Relaxed crystal structures

TiCl3 (P-1), relaxed in PBE:
{"group": "P-1", "cell": {"a": 6.051, "b": 6.094, "c": 7.651, "alpha": 67.15, "beta": 89.74, "gamma": 60.23}, "sites": [["Ti", "2i", 0.1766, 0.1469, 0], ["Cl", "2i", 0.0908, 0.6235, 0.808], ["Cl", "2i", 0.2176, 0.7156, 0.2122], ["Cl", "2i", 0.4303, 0.9887, 0.7878]]}

Na3TiCl6 (P21/c), relaxed in PBE:
{"group": "P2_1/n", "cell": {"a": 6.738, "b": 7.146, "c": 9.928, "beta": 90.3}, "sites": [["Ti", "2a", 0, 0, 0], ["Na", "2d", 0, 0, 0.5], ["Na", "4e", 0.5288, 0.9196, 0.2423], ["Cl", "4e", 0.1311, 0.052, 0.2277], ["Cl", "4e", 0.7052, 0.1774, 0.0606], ["Cl", "4e", 0.1642, 0.2865, 0.9259]]}

CuTiF6 (P-1), relaxed in PBE:
{"group": "P-1", "cell": {"a": 5.56, "b": 5.626, "c": 5.378, "alpha": 59.71, "beta": 59.4, "gamma": 55.74}, "sites": [["Cu", "1a", 0, 0, 0], ["Ti", "1h", 0.5, 0.5, 0.5], ["F", "2i", 0.7458, 0.1729, 0.3312], ["F", "2i", 0.3339, 0.7501, 0.17], ["F", "2i", 0.1914, 0.367, 0.7202]]}

La2MnTiO6 (P21/c), relaxed in PBE:
{"group": "P2_1/n", "cell": {"a": 5.611, "b": 5.762, "c": 7.985, "beta": 89.93}, "sites": [["Ti", "2a", 0, 0, 0], ["Mn", "2d", 0, 0, 0.5], ["La", "4e", 0.5107, 0.9518, 0.249], ["O", "4e", 0.0916, 0.0298, 0.2393], ["O", "4e", 0.7162, 0.1938, 0.0462], ["O", "4e", 0.1926, 0.2839, 0.949]]}

Cs3TiCl4F2 (I4/mmm), relaxed in PBE:
{"group": "I4/mmm", "cell": {"a": 8.254, "c": 9.535}, "sites": [["Cs", "2a", 0, 0, 0], ["Cs", "4d", 0, 0.5, 0.25], ["Ti", "2b", 0, 0, 0.5], ["Cl", "8h", 0.2846, 0.2846, 0], ["F", "4e", 0, 0, 0.3034]]}

CrTiCl8 (F-43m), relaxed in PBE:
{"group": "F-43m", "cell": {"a": 12.096}, "sites": [["Cr", "4a", 0, 0, 0], ["Ti", "4b", 0.5, 0.5, 0.5], ["Cl", "16e", 0.1009, 0.1009, 0.1009], ["Cl", "16e", 0.6042, 0.6042, 0.6042]]}

CrTiOCl7 (Imm2), relaxed in PBE:
{"group": "Imm2", "cell": {"a": 8.146, "b": 9.921, "c": 20.415}, "sites": [["Cr", "2a", 0, 0, 0], ["Cr", "2a", 0, 0, 0.5466], ["Ti", "2b", 0, 0.5, 0.2285], ["Ti", "2b", 0, 0.5, 0.769], ["Cl", "4c", 0.2121, 0, 0.0596], ["Cl", "4d", 0, 0.1742, 0.9404], ["O", "4c", 0.1573, 0, 0.5913], ["Cl", "4d", 0, 0.1759, 0.4876], ["Cl", "4c", 0.218, 0.5, 0.2909], ["Cl", "4d", 0, 0.6813, 0.1679], ["Cl", "4c", 0.219, 0.5, 0.8308], ["Cl", "4d", 0, 0.6795, 0.7073]]}

TiCl4 (I-42m), no spin, relaxed in PBE:
{"group": "I-42m", "cell": {"a": 6.154, "c": 11.168}, "sites": [["Ti", "2a", 0, 0, 0], ["Cl", "8i", 0.2048, 0.2048, 0.1129]]}

CrTiOCl7 (Fmm2), relaxed in PBE:
{"group": "Fmm2", "cell": {"a": 17.846, "b": 15.889, "c": 11.823}, "sites": [["Cr", "4a", 0, 0, -0.0155], ["Cr", "4a", 0, 0, 0.5], ["Ti", "8b", 0.25, 0.25, 0.0121], ["Cl", "8d", 0.0962, 0, 0.0886], ["Cl", "8c", 0, 0.1087, 0.8815], ["O", "8d", 0.0718, 0, 0.577], ["Cl", "8c", 0, 0.1099, 0.398], ["Cl", "16e", 0.3501, 0.2488, 0.1184], ["Cl", "16e", 0.2507, 0.3622, 0.9056]]}

CrTiOBr7 (Fmm2), relaxed in PBE:
{"group": "Fmm2", "cell": {"a": 18.831, "b": 16.683, "c": 12.474}, "sites": [["Cr", "4a", 0, 0, 0.985], ["Cr", "4a", 0, 0, 0.4953], ["Ti", "8b", 0.25, 0.25, 0.001], ["Br", "8d", 0.0977, 0, 0.0908], ["Br", "8c", 0, 0.1109, 0.8803], ["O", "8d", 0.0683, 0, 0.5678], ["Br", "8c", 0, 0.1119, 0.3916], ["Br", "16e", 0.3513, 0.2461, 0.1089], ["Br", "16e", 0.2532, 0.3643, 0.8931]]}

TiMoOBr7 (Fmm2), relaxed in PBE:
{"group": "Fmm2", "cell": {"a": 19.158, "b": 16.853, "c": 12.522}, "sites": [["Mo", "4a", 0, 0, 0.985], ["Mo", "4a", 0, 0, 0.5091], ["Ti", "8b", 0.25, 0.25, 0.0127], ["Br", "8d", 0.101, 0, 0.0966], ["Br", "8c", 0, 0.1161, 0.8758], ["O", "8d", 0.071, 0, 0.5893], ["Br", "8c", 0, 0.1181, 0.4013], ["Br", "16e", 0.3496, 0.2482, 0.1202], ["Br", "16e", 0.2514, 0.3631, 0.9051]]}

CsTiF4 (P4/mmm), relaxed in PBE:
{"group": "P4/mmm", "cell": {"a": 4.022, "c": 6.793}, "sites": [["Ti", "1a", 0, 0, 0], ["Cs", "1d", 0.5, 0.5, 0.5], ["F", "2f", 0, 0.5, 0], ["F", "2g", 0, 0, 0.2851]]}
